Relaxed point defects in Sr8Ga16S31 (P1)

Each is one defect in a periodic cell, named by the atoms that it adds and removes. Nearby atoms may have rearranged, and its site needn't be the most stable one. Unless it was free, the lattice is the bulk crystal's, which may come from another functional.

S in place of one Sr atom (Ga16S32Sr7, charge +3, atomic moments summing to 0.7 μB), loosely relaxed in r2SCAN:
55
Lattice="11.8966 -0.002 -0.0004 -5.7573 10.5288 0.0004 -3.0743 -5.2594 10.5071" pbc="T T T"
S -4.399 7.762 0.831
S 4.495 2.713 0.904
S 1.556 7.954 0.917
S 10.575 -0.993 2.512
S 4.376 -0.631 2.532
S 1.246 1.117 2.511
S 7.392 0.651 2.564
Ga 3.502 1.498 2.566
S 4.501 5.951 2.609
Ga 2.619 9.069 2.593
Ga 5.393 3.829 2.68
S 1.586 4.737 2.677
S -1.568 6.253 2.658
Ga 0.577 6.852 2.673
Ga 5.964 7.586 2.715
Ga -2.726 8.141 2.673
S 7.602 4.302 2.759
Ga 8.592 2.378 3.024
Ga 0.294 3.052 2.99
S -1.483 2.688 4.273
S -4.342 7.999 4.269
S 4.39 2.633 4.358
S 1.65 7.989 4.355
Sr -0.127 0.013 5.256
Sr 5.934 -0.033 5.253
Sr -2.893 5.412 5.327
Sr 3.066 5.458 5.333
S 2.917 0.073 6.076
S 0.069 5.387 6.139
S -3.024 0.107 6.178
S -5.879 5.417 6.172
Ga 3.512 1.696 7.536
Ga 2.442 -1.432 7.703
S -0.155 1.768 7.846
S 5.76 1.781 7.811
S -3.139 3.67 7.823
S 2.768 3.748 7.794
Ga -0.559 -3.685 7.928
Ga 5.464 -3.662 7.863
S 3.149 -3.493 7.895
S 9.063 -3.39 7.946
S 0.189 -1.538 7.912
Ga -2.459 1.52 7.916
Ga -5.413 3.93 7.854
Ga 0.456 3.922 7.855
S 6.02 -1.518 7.962
Ga -3.612 -1.254 7.964
S 2.919 0.389 9.493
S -3.06 0.17 9.639
S -5.896 5.337 9.613
S 0.097 5.388 9.595
Sr 3.039 5.304 10.322
S 4.741 0.671 10.411
Sr -2.917 5.312 10.416
Sr -0.186 0.07 10.489

S in place of one Ga atom (Ga15S32Sr8, charge +1), loosely relaxed in r2SCAN:
55
Lattice="11.8966 -0.002 -0.0004 -5.7573 10.5288 0.0004 -3.0743 -5.2594 10.5071" pbc="T T T"
S 4.472 2.732 0.866
S -4.358 7.974 0.893
S 1.598 7.99 0.892
S 1.216 1.499 2.42
S 7.642 4.274 2.536
S 10.538 -0.917 2.577
S 4.313 -0.555 2.582
S 7.289 0.657 2.568
Ga 3.511 1.584 2.606
Ga 5.404 3.935 2.571
S 1.816 4.783 2.571
S 4.544 6.055 2.601
S -1.557 6.343 2.624
Ga 0.637 6.821 2.601
Ga 6.059 7.692 2.627
Ga -2.865 8.251 2.626
Ga 2.586 9.127 2.628
S 0.431 3.303 3.126
Ga 8.509 2.332 3.222
S 4.49 2.73 4.317
S -4.35 8.004 4.339
S 1.606 7.97 4.344
S -1.877 2.569 4.673
Sr -0.1 0.15 5.199
Sr 5.851 0.008 5.277
Sr -2.948 5.329 5.277
Sr 3.032 5.348 5.31
S 2.888 0.098 6.12
S -3.077 -0.015 6.214
S -5.926 5.352 6.158
S 0.033 5.367 6.156
S 3.053 -3.501 7.838
S 0.075 -1.566 7.804
Ga 2.361 -1.365 7.827
Ga 3.426 1.508 7.844
S -0.263 1.764 7.839
Ga -0.595 -3.704 7.878
Ga 5.337 -3.722 7.881
Ga -3.586 -1.391 7.938
Ga -2.555 1.494 7.867
S 5.709 1.756 7.851
S -3.228 3.639 7.915
S 2.725 3.637 7.868
Ga -5.502 3.896 7.876
Ga 0.439 3.897 7.873
S 9.009 -3.523 7.96
S 6.023 -1.594 7.988
S 2.913 0.058 9.55
S -3.054 0.067 9.642
S -5.917 5.371 9.599
S 0.049 5.371 9.616
Sr 2.795 -5.183 10.43
Sr -0.025 0.117 10.385
Sr 3.046 5.222 10.418
Sr -6.034 0.216 10.467

S in place of one Ga atom (Ga15S32Sr8, charge +3), relaxed in r2SCAN:
55
Lattice="11.8966 -0.002 -0.0004 -5.7573 10.5288 0.0004 -3.0743 -5.2594 10.5071" pbc="T T T"
S 4.508 2.76 0.885
S -4.449 7.925 0.912
S 1.566 7.957 0.935
S 0.095 3.128 2.416
S 1.205 1.375 2.481
S 10.516 -0.93 2.614
S 4.253 -0.536 2.595
S 7.347 0.67 2.646
Ga 3.565 1.631 2.599
Ga 5.419 3.92 2.637
S -1.638 6.38 2.627
Ga 0.51 6.919 2.644
Ga 5.969 7.652 2.647
Ga -2.962 8.288 2.611
S 7.682 4.305 2.664
S 4.447 5.985 2.666
Ga 2.59 9.087 2.661
S 1.455 4.598 2.79
Ga 8.624 2.361 3.023
S -1.246 2.73 4.065
S -4.413 7.985 4.345
S 4.479 2.722 4.354
S 1.586 7.934 4.369
Sr -0.069 -0.032 5.334
Sr 5.825 0.01 5.324
Sr 3.064 5.376 5.434
Sr -2.94 5.515 5.354
S 2.89 0.078 6.149
S -3.043 0.105 6.163
S -5.902 5.377 6.173
S 0.034 5.37 6.176
S -0.237 1.766 7.838
S 5.721 1.761 7.842
S -3.194 3.659 7.816
Ga -0.571 -3.718 7.924
Ga 5.371 -3.71 7.913
S 3.088 -3.474 7.911
S 0.099 -1.583 7.907
Ga -3.551 -1.343 7.899
Ga 2.382 -1.349 7.887
Ga -2.516 1.527 7.902
Ga 3.437 1.507 7.857
S 2.731 3.631 7.859
Ga -5.48 3.894 7.864
Ga 0.449 3.901 7.894
S 9.037 -3.477 7.981
S 6.066 -1.58 7.974
S -3.039 0.084 9.634
S 2.923 0.087 9.591
S -5.91 5.328 9.618
S 0.057 5.365 9.644
Sr 2.794 -5.199 10.414
Sr -0.015 0.134 10.421
Sr 5.858 0.246 10.42
Sr 3.036 5.147 10.369

S in place of one Ga atom (Ga15S32Sr8, charge -1), loosely relaxed in r2SCAN:
55
Lattice="11.8966 -0.002 -0.0004 -5.7573 10.5288 0.0004 -3.0743 -5.2594 10.5071" pbc="T T T"
Sr 2.944 5.29 0.149
Sr 0.052 0.169 0.168
Sr -2.889 5.396 0.175
S 4.484 2.703 0.941
S -4.355 7.976 0.932
S 1.577 7.968 0.935
S -1.309 2.835 1.571
S 10.511 -0.962 2.647
S 4.524 -0.601 2.645
S 1.385 0.926 2.632
Ga 3.48 1.467 2.647
S 7.328 0.671 2.659
Ga 8.664 2.387 2.687
Ga 5.332 3.91 2.677
S 7.542 4.33 2.695
S 1.511 4.633 2.682
S 4.528 6.062 2.689
S -1.593 6.482 2.685
Ga 0.681 6.665 2.676
Ga 6.08 7.677 2.671
Ga -2.881 8.427 2.653
Ga 2.562 9.088 2.661
S -1.273 2.851 3.712
S 4.447 2.684 4.384
S -4.336 8.023 4.397
S 1.594 7.988 4.403
Sr 0.053 0.202 5.114
Sr 2.936 5.297 5.215
Sr -2.913 5.422 5.194
Sr 5.892 0.06 5.321
S -2.996 0.108 6.168
S 2.948 0.12 6.242
S 0.02 5.348 6.229
S -5.924 5.361 6.167
S -3.174 3.681 7.802
Ga -0.572 -3.688 7.885
Ga 5.369 -3.7 7.929
S 3.085 -3.465 7.883
S 0.095 -1.543 7.875
Ga -3.524 -1.329 7.896
Ga 2.375 -1.325 7.939
Ga -2.478 1.545 7.888
S -0.198 1.782 7.86
Ga -5.469 3.907 7.878
S 9.035 -3.473 7.958
S 6.081 -1.567 8.017
Ga 3.467 1.546 7.974
S 5.758 1.763 7.963
S 2.785 3.691 7.979
Ga 0.506 3.916 7.969
S -3.034 0.132 9.607
S -5.859 5.377 9.599
S 2.92 0.085 9.666
S 0.079 5.409 9.679
Sr 2.836 -5.204 10.491

S in place of one Ga atom (Ga15S32Sr8, charge -3), loosely relaxed in r2SCAN:
55
Lattice="11.8966 -0.002 -0.0004 -5.7573 10.5288 0.0004 -3.0743 -5.2594 10.5071" pbc="T T T"
Sr 5.96 0.122 0.064
Sr -2.896 5.274 0.137
Sr -0.044 0.301 0.178
Sr 2.93 5.299 0.178
S -1.716 2.689 0.778
S -4.331 8.001 0.936
S 1.585 8.002 0.944
S 4.499 2.726 0.953
S 10.528 -0.982 2.646
S 4.472 -0.564 2.647
S 7.471 0.789 2.642
S 1.306 1.137 2.636
Ga 3.43 1.519 2.649
Ga -2.757 2.443 2.695
Ga 5.472 3.891 2.672
S 7.65 4.316 2.683
S 1.518 4.662 2.69
S 4.592 6.031 2.686
S -1.552 6.446 2.692
Ga 0.712 6.696 2.68
Ga 6.115 7.676 2.67
Ga -2.836 8.343 2.659
Ga 2.544 9.196 2.656
S 4.47 2.706 4.369
S -4.314 8.029 4.397
S 1.613 8.026 4.391
S -1.709 2.667 4.613
Sr -0.011 0.307 5.103
Sr 5.965 0.132 5.234
Sr -2.895 5.262 5.231
Sr 2.946 5.307 5.182
S -3.011 0.04 6.209
S 2.953 0.113 6.215
S -5.916 5.334 6.201
S 0.039 5.378 6.207
Ga -0.58 -3.695 7.893
Ga 5.391 -3.706 7.938
S 3.091 -3.473 7.908
S 9.029 -3.499 7.909
S 0.093 -1.554 7.877
S 6.041 -1.557 7.867
Ga -3.566 -1.357 7.928
Ga 2.375 -1.334 7.913
Ga -2.481 1.529 7.864
Ga 3.471 1.541 7.94
S -0.194 1.735 7.91
S 5.757 1.764 7.948
S 2.772 3.674 7.927
Ga -5.46 3.908 7.942
Ga 0.477 3.875 7.898
S -3.178 3.674 7.973
S -3.036 0.121 9.608
S 2.903 0.091 9.636
S 0.053 5.311 9.614
S -5.875 5.405 9.633

S in place of one Ga atom (Ga15S32Sr8, charge -5), loosely relaxed in r2SCAN:
55
Lattice="11.8966 -0.002 -0.0004 -5.7573 10.5288 0.0004 -3.0743 -5.2594 10.5071" pbc="T T T"
Sr -0.136 0.195 0.089
Sr -2.9 5.214 0.131
Sr 2.942 5.286 0.206
S -1.788 2.599 0.781
S 1.635 8.013 0.941
S 4.526 2.726 0.989
S -4.357 7.963 0.958
S -1.541 6.461 2.549
Ga 8.364 -1.29 2.624
S 4.483 -0.571 2.632
S 1.306 1.113 2.598
Ga -2.829 8.336 2.638
S 10.582 -0.937 2.671
S 7.458 0.803 2.655
Ga 3.43 1.502 2.653
Ga -2.782 2.449 2.725
Ga 5.453 3.903 2.73
S 7.638 4.334 2.712
S 1.493 4.685 2.704
Ga 0.729 6.746 2.707
Ga 6.11 7.675 2.718
S 4.57 6.04 2.785
S 1.72 8.088 4.344
S 4.458 2.674 4.398
S -4.285 8.062 4.412
S -1.729 2.712 4.63
Sr 0.025 0.443 5.2
Sr 5.957 0.038 5.283
Sr 2.734 5.205 5.324
Sr -2.895 5.335 5.26
S -0.194 6.137 5.76
S -5.91 5.271 6.221
S -3.004 0.027 6.26
S 2.959 0.132 6.283
Ga 0.571 3.679 7.125
Ga 5.339 -3.706 7.823
Ga -0.551 -3.767 7.918
S 9.04 -3.525 7.922
S 0.059 -1.612 7.905
S 3.021 -3.447 8.007
S 6.034 -1.534 7.957
Ga -3.579 -1.38 7.966
Ga 2.333 -1.321 7.966
Ga -2.398 1.463 7.97
Ga 3.563 1.559 8.02
S 5.868 1.669 7.977
S -3.148 3.616 7.99
Ga -5.447 3.844 7.969
S -0.169 1.531 8.124
S 3.038 3.68 8.101
S 0.051 5.136 9.219
S -3.051 0.047 9.687
S 2.919 0.078 9.689
S -5.823 5.356 9.667
Sr 3.021 -5.153 10.504

S in place of one Ga atom (Ga15S32Sr8, charge +2, atomic moments summing to 0.7 μB), loosely relaxed in r2SCAN:
55
Lattice="11.8966 -0.002 -0.0004 -5.7573 10.5288 0.0004 -3.0743 -5.2594 10.5071" pbc="T T T"
S 4.472 2.755 0.867
S -4.415 7.931 0.908
S 1.584 7.994 0.915
S 0.23 3.293 2.369
S 1.187 1.466 2.537
S 10.531 -0.924 2.602
S 4.252 -0.537 2.594
S 7.299 0.664 2.627
Ga 3.524 1.623 2.59
Ga 5.415 3.924 2.599
S 7.657 4.278 2.588
S 1.671 4.707 2.637
S 4.485 6.011 2.648
S -1.586 6.366 2.629
Ga 0.577 6.897 2.625
Ga 6.006 7.664 2.648
Ga -2.93 8.264 2.624
Ga 2.589 9.127 2.65
Ga 8.57 2.335 3.177
S 4.48 2.726 4.329
S -1.592 2.634 4.418
S -4.387 7.977 4.352
S 1.609 7.951 4.361
Sr 5.822 0.004 5.306
Sr -0.105 0.054 5.283
Sr -2.92 5.368 5.306
Sr 3.064 5.365 5.403
S 2.884 0.089 6.137
S -3.068 0.054 6.198
S -5.902 5.354 6.176
S 0.051 5.36 6.168
S -0.244 1.767 7.85
Ga -0.575 -3.717 7.907
Ga 5.357 -3.72 7.892
S 3.075 -3.498 7.86
S 0.091 -1.581 7.865
Ga -3.568 -1.367 7.924
Ga 2.375 -1.366 7.852
Ga -2.53 1.515 7.894
Ga 3.437 1.501 7.855
S 5.72 1.751 7.854
S 2.737 3.63 7.883
S -3.205 3.651 7.882
Ga -5.486 3.886 7.883
Ga 0.453 3.9 7.893
S 9.03 -3.499 7.98
S 6.046 -1.59 7.979
S -3.039 0.077 9.64
S 2.925 0.06 9.569
S -5.911 5.345 9.618
S 0.057 5.373 9.633
Sr 2.796 -5.179 10.429
Sr -0.006 0.143 10.402
Sr 3.049 5.183 10.412
Sr -6.036 0.216 10.451

S in place of one Ga atom (Ga15S32Sr8, charge -2, atomic moments summing to 0.6 μB), relaxed in r2SCAN:
55
Lattice="11.8966 -0.002 -0.0004 -5.7573 10.5288 0.0004 -3.0743 -5.2594 10.5071" pbc="T T T"
Sr 5.947 0.116 0.063
Sr -2.907 5.244 0.102
Sr 3.012 5.306 0.054
Sr -0.077 0.323 0.164
S -1.744 2.671 0.781
S 4.54 2.742 0.942
S -4.343 8.001 0.942
S 1.59 7.946 0.959
S 10.546 -0.973 2.647
S 4.336 -0.523 2.645
S 7.444 0.752 2.648
Ga 3.446 1.607 2.647
S 1.247 1.668 2.631
Ga -2.805 2.431 2.692
Ga 5.49 3.907 2.674
S 7.658 4.334 2.69
S 1.659 4.606 2.682
S 4.559 6.021 2.688
S -1.551 6.382 2.687
Ga 0.69 6.666 2.674
Ga 6.095 7.661 2.672
Ga -2.845 8.27 2.661
Ga 2.556 9.176 2.655
S 4.51 2.72 4.381
S -4.328 8.033 4.394
S 1.619 7.963 4.37
S -1.731 2.657 4.597
Sr -0.042 0.329 5.118
Sr 5.95 0.115 5.237
Sr -2.898 5.235 5.267
Sr 3.019 5.304 5.303
S -3.02 0.029 6.213
S 2.941 0.127 6.194
S -5.9 5.327 6.223
S 0.063 5.359 6.196
S 0.103 -1.561 7.848
Ga -0.568 -3.701 7.912
Ga 5.392 -3.722 7.93
S 3.095 -3.487 7.891
S 9.037 -3.501 7.931
S 6.041 -1.573 7.854
Ga -3.57 -1.363 7.933
Ga 2.386 -1.347 7.879
Ga -2.487 1.515 7.875
Ga 3.474 1.538 7.932
S -0.196 1.727 7.89
S 5.758 1.753 7.948
Ga 0.48 3.866 7.899
S -3.18 3.659 7.995
S 2.775 3.67 7.966
Ga -5.462 3.897 7.968
S -3.016 0.099 9.621
S 2.921 0.068 9.613
S 0.043 5.295 9.613
S -5.886 5.404 9.658

One interstitial Sr atom (Ga64S124Sr33, charge +2), relaxed in r2SCAN:
221
Lattice="14.9615 5.2655 10.5068 14.9708 5.2574 -10.5075 -2.6831 15.7883 -10.5067" pbc="T T T"
Ga 12.181 18.14 -18.37
Ga 8.698 19.686 -18.409
S 10.914 20.047 -18.421
S 7.735 18.508 -16.683
S 13.68 18.499 -16.665
Sr 9.127 15.84 -15.752
Sr 15.088 15.799 -15.76
Sr 17.868 20.572 -15.731
S 12.109 15.85 -14.84
S 15.124 21.129 -14.841
S 18.017 22.786 -13.216
Ga 9.597 12.035 -13.134
Ga 15.533 12.033 -13.113
S 11.882 12.268 -13.117
S 8.895 14.168 -13.135
S 14.846 14.173 -13.101
Ga 6.606 14.416 -13.095
Ga 12.563 14.406 -13.116
Ga 5.75 17.348 -13.107
Ga 11.674 17.319 -13.123
Ga 17.614 17.289 -13.069
S 3.463 17.55 -13.14
S 9.385 17.539 -13.069
S 15.335 17.553 -13.147
S 12.337 19.466 -13.139
Ga 8.708 19.68 -13.103
Ga 14.608 19.679 -13.105
S 18.301 19.434 -12.965
Ga 21.717 22.529 -13.043
S 9.054 10.613 -11.408
S 14.989 10.595 -11.375
S 0.26 15.88 -11.4
S 6.222 15.909 -11.361
S 12.14 15.877 -11.399
S 18.102 15.863 -11.351
S 15.201 21.131 -11.423
S 21.121 21.1 -11.357
Sr 6.075 10.582 -10.474
Sr 17.94 10.597 -10.491
Sr 12.016 10.686 -10.461
Sr -2.672 15.78 -10.503
Sr 9.207 15.75 -10.532
Sr 21.095 15.792 -10.52
Sr 3.242 15.871 -10.54
Sr 15.112 15.875 -10.494
Sr 24.123 21.101 -10.453
Sr 18.128 21.215 -10.433
S 4.64 13.242 -9.588
S 10.585 13.219 -9.584
S 16.521 13.228 -9.584
S 13.666 18.521 -9.618
S 22.662 23.751 -9.602
Ga 6.569 18.208 -8.153
S 16.179 6.438 -7.954
Ga 18.395 6.808 -7.951
S 10.382 16.985 -7.964
S 22.297 16.969 -7.984
Ga 20.821 18.8 -7.956
S 10.607 6.061 -7.924
Ga 6.479 6.842 -7.922
Ga 12.246 7.687 -7.93
Ga 14.694 8.275 -7.947
Ga 8.566 9.102 -7.891
S 10.781 9.515 -7.927
S 4.451 9.856 -7.9
S 16.358 9.879 -7.879
S 7.616 11.21 -7.851
S 19.505 11.232 -7.859
Ga 3.684 12.002 -7.907
Ga 15.575 12.039 -7.863
Ga 20.998 12.916 -7.886
Ga 0.155 13.549 -7.902
Ga 12.07 13.581 -7.853
Ga 5.636 14.414 -7.888
Ga 17.506 14.439 -7.895
S 7.839 14.797 -7.889
S 19.722 14.805 -7.906
S 1.662 15.224 -7.95
S 13.545 15.271 -7.891
S 4.865 16.607 -7.872
S 16.729 16.597 -7.925
Ga 12.62 17.382 -7.918
Ga 24.514 17.381 -7.925
Ga 18.374 18.216 -7.936
Ga 8.992 18.824 -7.892
Ga 14.693 19.644 -7.894
S 16.909 20.049 -7.921
S 10.578 20.443 -7.885
S 22.477 20.409 -7.89
S 19.49 22.215 -7.856
Ga 21.707 22.567 -7.874
S 1.465 11.67 -7.848
S 13.358 11.686 -7.844
Ga 9.115 12.877 -7.85
S 25.647 21.739 -7.848
S 19.476 7.914 -6.208
S 7.51 7.956 -6.191
S 4.696 13.181 -6.182
S 16.561 13.249 -6.162
S 22.495 13.308 -6.18
S 13.632 18.507 -6.189
S 25.539 18.49 -6.188
S 10.588 13.257 -6.135
S 1.564 7.955 -5.957
S 13.465 7.959 -5.956
S 19.595 18.497 -5.963
S 7.647 18.565 -5.98
Sr 3.017 5.379 -5.288
Sr 8.986 5.36 -5.277
Sr 14.869 5.359 -5.297
Sr 12.031 10.568 -5.251
Sr 17.951 10.584 -5.251
Sr 9.156 15.903 -5.28
Sr 15.133 15.904 -5.277
Sr 21.06 15.943 -5.294
Sr 27.037 15.914 -5.277
Sr 4.743 18.336 -5.336
Sr 18.174 21.103 -5.252
Sr 6.062 10.533 -5.244
Sr 24.136 10.953 -5.245
S 12.128 15.882 -4.354
S 5.993 5.344 -4.344
S 11.932 5.313 -4.302
S 3.101 10.63 -4.299
S 9.038 10.593 -4.341
S 15.015 10.628 -4.315
S 21.018 10.552 -4.337
S 6.113 15.849 -4.294
S 18.092 15.839 -4.314
S 24.045 15.863 -4.341
S 15.19 21.121 -4.332
S 21.145 21.156 -4.301
S 23.637 8.872 -2.711
S 21.222 14.209 -2.661
S 3.162 3.686 -2.644
Ga -0.481 3.897 -2.59
Ga 5.446 3.897 -2.637
Ga 6.51 6.768 -2.628
Ga 12.461 6.775 -2.603
Ga 18.381 6.773 -2.637
S 2.851 7.002 -2.586
S 8.798 7.014 -2.621
S 14.751 7.009 -2.586
S 5.817 8.906 -2.614
S 11.771 8.913 -2.595
S 17.724 8.912 -2.629
Ga 3.53 9.14 -2.593
Ga 9.491 9.152 -2.612
Ga 15.419 9.156 -2.6
Ga 8.63 12.075 -2.631
Ga 14.57 12.084 -2.61
Ga 20.544 12.083 -2.623
S 6.327 12.287 -2.585
S 12.283 12.297 -2.643
S 18.261 12.268 -2.595
S 24.219 12.306 -2.563
S 9.287 14.223 -2.65
S 15.272 14.21 -2.555
Ga 5.611 14.403 -2.558
Ga 11.58 14.431 -2.646
Ga 17.557 14.414 -2.614
Ga 23.507 14.445 -2.611
Ga 12.673 17.289 -2.625
Ga 18.612 17.291 -2.607
S 9.005 17.54 -2.584
S 14.957 17.532 -2.614
S 20.898 17.535 -2.572
S 11.977 19.428 -2.614
S 17.921 19.43 -2.602
Ga 9.703 19.689 -2.57
Ga 15.64 19.671 -2.611
S 9.105 3.695 -2.543
Ga 21.335 9.163 -2.51
Ga 26.518 12.097 -2.54
S 27.165 14.23 -2.526
S 5.973 5.328 -0.909
S 11.907 5.329 -0.869
S 9.067 10.631 -0.903
S 15.044 10.643 -0.872
S 20.972 10.649 -0.863
S 18.068 15.84 -0.877
S 12.12 15.85 -0.92
S 26.948 10.623 -0.833
Sr 14.885 5.337 0.021
Sr 8.92 5.436 -0.003
Sr 17.999 10.525 0.003
Sr 12.057 10.641 -0.009
Sr 23.972 10.632 0.037
Sr 15.08 15.917 0.026
S 4.459 2.714 0.864
S 7.495 7.965 0.88
S 13.471 7.981 0.9
S 19.411 7.972 0.901
S 22.504 13.246 0.889
S 10.609 13.256 0.889
S 13.639 18.457 0.892
Ga 5.452 3.886 2.537
S 19.226 11.693 2.526
S 16.433 5.964 2.64
S 10.272 6.465 2.58
Ga 12.491 6.827 2.61
Ga 17.933 7.635 2.643
Ga 20.893 8.329 2.642
Ga 8.984 8.379 2.583
Ga 14.445 9.181 2.607
S 16.659 9.538 2.606
S 10.497 10.02 2.595
S 22.388 9.999 2.605
S 13.662 11.334 2.578
Ga 15.301 12.953 2.576
Ga 17.747 13.516 2.552
Ga 11.625 14.376 2.619
S 13.841 14.786 2.579
S 7.7 4.24 2.674
S 13.469 7.995 4.33
S 19.416 7.988 4.354
Sr 14.915 5.349 5.276
S 11.988 5.405 6.233
S 15.006 10.576 6.202
Ga 17.455 6.81 7.89
S 15.162 7.02 7.954

One S vacancy (Ga64S123Sr32, charge +2), relaxed in r2SCAN:
219
Lattice="14.9615 5.2655 10.5068 14.9708 5.2574 -10.5075 -2.6831 15.7883 -10.5067" pbc="T T T"
Ga 12.213 18.096 -18.367
Ga 8.75 19.624 -18.376
S 10.952 20.034 -18.389
S 7.745 18.505 -16.657
S 13.7 18.433 -16.65
Sr 18.216 21.148 -15.761
Sr 15.125 15.783 -15.744
Sr 12.284 20.885 -15.691
S 12.124 15.852 -14.844
S 15.215 21.103 -14.844
S 11.87 12.283 -13.167
Ga 9.578 12.041 -13.146
Ga 15.54 12.023 -13.108
S 8.893 14.179 -13.112
S 14.849 14.16 -13.081
Ga 6.602 14.423 -13.09
Ga 12.571 14.412 -13.12
Ga 11.7 17.304 -13.117
Ga 17.658 17.334 -13.091
Ga 5.759 17.352 -13.112
S 15.369 17.536 -13.131
S 3.473 17.561 -13.132
S 9.414 17.563 -13.102
S 12.395 19.439 -13.088
Ga 8.739 19.702 -13.136
Ga 14.692 19.671 -13.104
Ga 21.673 22.56 -13.105
S 18.014 22.796 -13.12
S 18.327 19.473 -13.037
S 9.059 10.608 -11.414
S 14.984 10.577 -11.355
S 0.255 15.879 -11.39
S 6.218 15.92 -11.367
S 12.138 15.864 -11.394
S 18.117 15.884 -11.359
S 15.191 21.135 -11.413
S 21.126 21.125 -11.368
Sr 11.992 10.836 -10.557
Sr 6.067 10.586 -10.473
Sr 17.986 10.61 -10.503
Sr 9.185 15.823 -10.517
Sr 21.101 15.767 -10.504
Sr 3.236 15.889 -10.504
Sr 15.13 15.903 -10.499
Sr 24.094 21.092 -10.466
Sr 18.152 21.205 -10.46
S 4.634 13.231 -9.585
S 16.512 13.213 -9.571
S 10.567 13.268 -9.587
S 13.677 18.521 -9.614
S 22.687 23.771 -9.572
S 10.395 16.977 -7.972
S 22.299 16.968 -7.975
S 10.677 6.056 -7.867
S 16.099 6.441 -7.883
Ga 6.502 6.84 -7.913
Ga 18.384 6.845 -7.876
Ga 12.179 7.69 -7.853
Ga 14.768 8.249 -7.856
Ga 8.565 9.095 -7.858
S 4.464 9.875 -7.879
S 1.478 11.655 -7.855
Ga 3.691 12.033 -7.869
Ga 9.083 12.935 -7.86
Ga 20.994 12.881 -7.855
Ga 0.211 13.542 -7.859
Ga 12.051 13.646 -7.869
Ga 5.601 14.442 -7.886
Ga 17.512 14.439 -7.884
S 7.815 14.822 -7.898
S 19.724 14.785 -7.894
S 1.641 15.268 -7.88
S 13.569 15.279 -7.892
S 4.82 16.6 -7.912
S 16.733 16.592 -7.92
Ga 12.611 17.391 -7.919
Ga 24.519 17.359 -7.918
Ga 6.467 18.22 -7.926
Ga 18.382 18.216 -7.927
Ga 8.917 18.807 -7.944
Ga 20.827 18.798 -7.941
Ga 14.701 19.641 -7.887
S 16.917 20.045 -7.92
S 10.575 20.418 -7.9
S 22.487 20.411 -7.88
Ga 21.712 22.563 -7.863
S 10.849 9.5 -7.841
S 16.265 9.889 -7.831
S 7.657 11.205 -7.844
S 19.48 11.211 -7.848
S 13.307 11.706 -7.837
Ga 15.51 12.109 -7.847
S 25.653 21.729 -7.85
S 19.499 22.219 -7.847
S 7.528 7.956 -6.166
S 19.382 7.974 -6.16
S 4.656 13.247 -6.16
S 16.537 13.25 -6.151
S 13.637 18.504 -6.184
S 25.549 18.477 -6.186
S 22.481 13.24 -6.144
S 10.57 13.336 -6.148
S 1.574 7.943 -5.95
S 7.69 18.51 -5.951
S 19.601 18.488 -5.948
Sr 3.021 5.373 -5.291
Sr 23.925 10.578 -5.251
Sr 15.135 15.934 -5.267
Sr 21.056 15.912 -5.286
Sr 27.028 15.881 -5.29
Sr 9.145 15.965 -5.272
Sr 8.942 5.327 -5.228
Sr 6.039 10.586 -5.231
Sr 17.986 10.625 -5.196
Sr 11.931 10.866 -5.154
Sr 18.171 21.096 -5.247
Sr 24.093 21.071 -5.239
S 11.965 5.36 -4.36
S 14.942 10.569 -4.365
S 5.989 5.352 -4.341
S 3.112 10.626 -4.299
S 9.018 10.619 -4.344
S 20.942 10.595 -4.333
S 6.183 15.843 -4.297
S 18.083 15.843 -4.308
S 12.137 15.873 -4.34
S 24.033 15.865 -4.342
S 15.18 21.12 -4.324
S 21.149 21.159 -4.307
S 14.744 7.002 -2.701
S 11.772 8.931 -2.706
S 11.957 19.422 -2.666
S 3.157 3.685 -2.639
S 9.137 3.703 -2.558
Ga -0.493 3.885 -2.583
Ga 5.442 3.9 -2.636
Ga 6.515 6.772 -2.617
Ga 12.461 6.794 -2.618
Ga 18.414 6.765 -2.631
S 2.855 7.005 -2.576
S 8.807 7.012 -2.613
S 5.823 8.906 -2.616
S 17.716 8.904 -2.633
S 23.664 8.91 -2.598
Ga 15.436 9.14 -2.618
Ga 21.381 9.147 -2.609
Ga 3.535 9.151 -2.588
Ga 9.478 9.153 -2.636
Ga 8.61 12.087 -2.604
Ga 14.559 12.062 -2.631
Ga 20.53 12.078 -2.62
Ga 26.469 12.09 -2.581
S 12.277 12.326 -2.575
S 18.233 12.283 -2.562
S 24.184 12.292 -2.617
S 9.289 14.226 -2.641
S 15.251 14.192 -2.58
S 21.201 14.218 -2.631
Ga 5.643 14.427 -2.584
Ga 17.539 14.421 -2.607
Ga 23.488 14.43 -2.624
Ga 11.568 14.466 -2.612
Ga 12.671 17.293 -2.624
Ga 18.611 17.298 -2.602
S 8.99 17.548 -2.558
S 14.952 17.533 -2.598
S 20.896 17.54 -2.57
S 17.919 19.438 -2.59
Ga 9.667 19.688 -2.595
Ga 15.643 19.672 -2.607
S 6.326 12.286 -2.547
S 27.153 14.222 -2.507
S 5.98 5.326 -0.911
S 11.922 5.353 -0.907
S 9.082 10.61 -0.909
S 15.037 10.622 -0.906
S 20.97 10.626 -0.895
S 18.053 15.846 -0.875
S 12.115 15.883 -0.896
S 26.957 10.65 -0.84
Sr 12.304 20.89 -0.089
Sr 14.895 5.338 0.042
Sr 8.923 5.414 0.039
Sr 18.036 10.515 -0.004
Sr 12.048 10.613 0.009
Sr 23.936 10.597 -0.028
Sr 15.087 15.895 0.026
S 4.406 2.723 0.913
S 7.497 7.948 0.915
S 13.458 7.971 0.898
S 19.43 7.969 0.915
S 10.609 13.243 0.892
S 22.562 13.245 0.908
S 13.681 18.442 0.923
S 19.248 11.705 2.53
Ga 5.463 3.853 2.622
S 7.677 4.259 2.583
S 10.27 6.421 2.641
Ga 12.484 6.789 2.618
Ga 17.95 7.635 2.648
Ga 8.985 8.321 2.642
Ga 20.909 8.335 2.647
Ga 14.449 9.172 2.602
S 16.665 9.535 2.597
S 10.484 9.991 2.607
S 22.421 10.006 2.614
S 13.669 11.33 2.57
Ga 15.314 12.948 2.58
Ga 17.763 13.53 2.565
Ga 11.634 14.357 2.617
S 13.848 14.78 2.588
S 16.448 5.965 2.651
S 13.476 7.989 4.323
S 19.433 7.997 4.364
Sr 14.881 5.335 5.247
S 11.932 5.384 6.215
S 15.006 10.568 6.217
Ga 17.448 6.808 7.896
S 15.155 7.012 7.974
